Relaxed structures from a DFT study of these cases:
- bis(ethylbenzene)molybdenum adsorbed on hydroxylated monoclinic ZrO2(-111), with 4.5 bridging OH per nm²
- the reaction O-H* + Mo(PhEt)2 → O-Mo(PhEt)(PhEt·H)* (Mo(PhEt)2 = bis(ethylbenzene)molybdenum) on hydroxylated monoclinic ZrO2(-111), with 4.5 bridging OH per nm²
- the reaction Mo(PhEt)2 → Mo(PhEt)* + PhEt (Mo(PhEt)2 = bis(ethylbenzene)molybdenum) on hydroxylated monoclinic ZrO2(-111), with 4.5 bridging OH per nm²

They can include metastable forms and reference structures, such as a clean host or a free molecule. Learned potentials proposed many of the starting structures, and made any amorphous part.

A slab (C16H32MoO78Zr36), relaxed in r2SCAN+rVV10 with the first 45 atoms held:
163
Lattice="11.9703 0 0 -4.9808 11.1149 0 0 0 32.5" pbc="T T F"
H 0.136 2.003 6.001
H 6.455 5.707 6.001
H 0.808 9.414 6
H 7.439 2.71 6.131
H 1.79 6.416 6.131
H -3.862 10.115 6.135
O -0.314 2.757 6.399
O 6.005 6.461 6.4
O 0.357 10.167 6.4
O 7.946 3.331 6.665
O 2.297 7.037 6.664
O -3.355 10.739 6.665
O 10.665 0.424 7.316
O 5.014 4.129 7.315
O -0.636 7.834 7.316
O 4.15 0.677 7.63
O 8.146 0.699 7.563
Zr 9.684 2.355 7.648
O -1.501 4.382 7.631
O 2.496 4.404 7.561
Zr 4.033 6.059 7.648
O -3.154 8.109 7.562
O 4.819 8.087 7.63
Zr -1.617 9.764 7.648
Zr 3.741 2.632 8.046
Zr -1.91 6.337 8.046
Zr 4.411 10.042 8.046
Zr 6.226 0.108 8.101
Zr 0.575 3.813 8.1
Zr 6.894 7.518 8.101
O 1.75 2.014 8.175
O 8.07 5.719 8.178
O 2.42 9.424 8.178
Zr 0.501 0.4 8.405
Zr 6.821 4.106 8.405
Zr 1.17 7.811 8.405
O 5.89 2.14 8.743
O 0.24 5.845 8.743
O 6.559 9.55 8.743
O -0.659 2.231 9.026
O 5.661 5.936 9.027
O 0.01 9.641 9.027
O 8.57 3.07 9.241
O 2.919 6.775 9.241
O -2.731 10.48 9.24
O 3.806 3.005 9.983
O -1.851 6.713 9.991
O 4.458 10.407 9.99
O 6.684 0.187 10.322
O 1.031 3.904 10.312
O 7.35 7.61 10.324
O 0.233 0.308 10.541
O 6.557 4.018 10.548
O 0.921 7.728 10.544
Zr -0.11 5.741 10.836
Zr 6.233 9.446 10.847
Zr 5.567 2.026 10.855
O 4.249 0.464 11.027
O -1.403 4.17 11.024
O 4.919 7.873 11.038
Zr -0.289 2.334 11.167
Zr 6.047 6.039 11.186
Zr 0.387 9.746 11.179
Zr 8.614 3.553 11.262
Zr 2.986 7.278 11.266
Zr -2.682 10.964 11.259
O 9.736 1.72 11.406
O 4.079 5.437 11.438
O -1.561 9.138 11.406
Zr 2.783 3.84 11.546
Zr 8.42 0.154 11.592
Zr -2.872 7.573 11.596
O 1.769 1.865 11.864
O 8.122 5.579 11.857
O 2.44 9.276 11.913
O 7.295 1.99 12.109
O 1.647 5.706 12.098
O -3.997 9.407 12.112
O 4.539 2.893 12.445
O 5.2 10.301 12.438
O -1.062 6.633 12.457
O -0.24 2.803 13.193
O 6.097 6.47 13.2
O 0.426 10.208 13.216
O 8.977 3.639 13.388
O -2.318 11.071 13.393
O 3.309 7.376 13.48
O 2.432 3.728 13.627
O 8.078 0.058 13.691
O -3.204 7.455 13.678
Zr 1.509 1.763 14.021
Zr 7.856 5.472 14.014
Zr 2.176 9.196 14.074
O 6.542 3.885 14.237
Zr 2.06 5.733 14.167
O 0.255 0.168 14.262
Zr 7.728 2.094 14.331
Zr -3.533 9.493 14.326
Zr 4.556 3.314 14.394
Zr -1.047 6.967 14.418
Zr 5.244 10.683 14.379
O 0.98 7.552 14.475
O 5.793 1.522 14.842
O 9.815 1.516 14.816
Zr -1.356 3.528 14.785
O 0.185 5.148 14.803
O -1.476 8.932 14.787
O 6.488 8.91 14.797
Zr -0.692 10.98 14.799
O 3.968 5.296 14.923
Zr 5.058 7.295 14.853
O 3.303 1.793 15.1
O -2.303 5.457 15.081
O 3.963 9.202 15.148
O 6.809 6.236 15.685
O 0.387 2.548 15.756
O 1.029 10.032 15.776
O 8.618 3.177 16.005
O -2.638 10.576 16.02
H 0.904 3.093 16.359
H 8.169 3.935 16.401
H 7.228 6.703 16.43
H 1.51 10.574 16.409
H 1.902 0.199 16.456
H 4.831 3.53 16.91
O 4.483 7.221 16.88
H -1.048 7.491 17.025
H 2.692 4.876 17.072
H 4.252 8.123 17.128
H -2.942 8.267 17.221
H -2.058 5.187 17.503
H 0.123 6.286 17.591
H 6.856 9.26 17.639
H 5.731 1.391 17.696
C 4.517 4.004 17.837
C -0.767 6.853 17.873
C 8.343 7.765 17.896
C 3.251 4.638 17.973
H 7.232 3.354 18.062
C 7.123 8.337 18.145
C -1.897 5.922 18.303
H 7.214 0.927 18.552
C 6.291 1.509 18.629
Mo 4.951 5.981 18.644
C 8.759 6.597 18.616
H -0.493 7.55 18.669
C 6.603 2.987 18.876
C 5.365 3.829 18.986
C 6.213 7.768 19.085
H -1.578 5.349 19.178
C 2.932 5.335 19.168
H 2.043 5.95 19.227
H 5.687 1.089 19.436
H 5.399 8.401 19.446
C 7.95 6.125 19.621
H 7.193 3.094 19.79
C 6.672 6.688 19.944
C 4.915 4.337 20.232
H 8.322 5.317 20.246
C 3.784 5.186 20.316
H 6.337 6.629 20.975
H 5.59 4.275 21.079
H 3.533 5.681 21.245
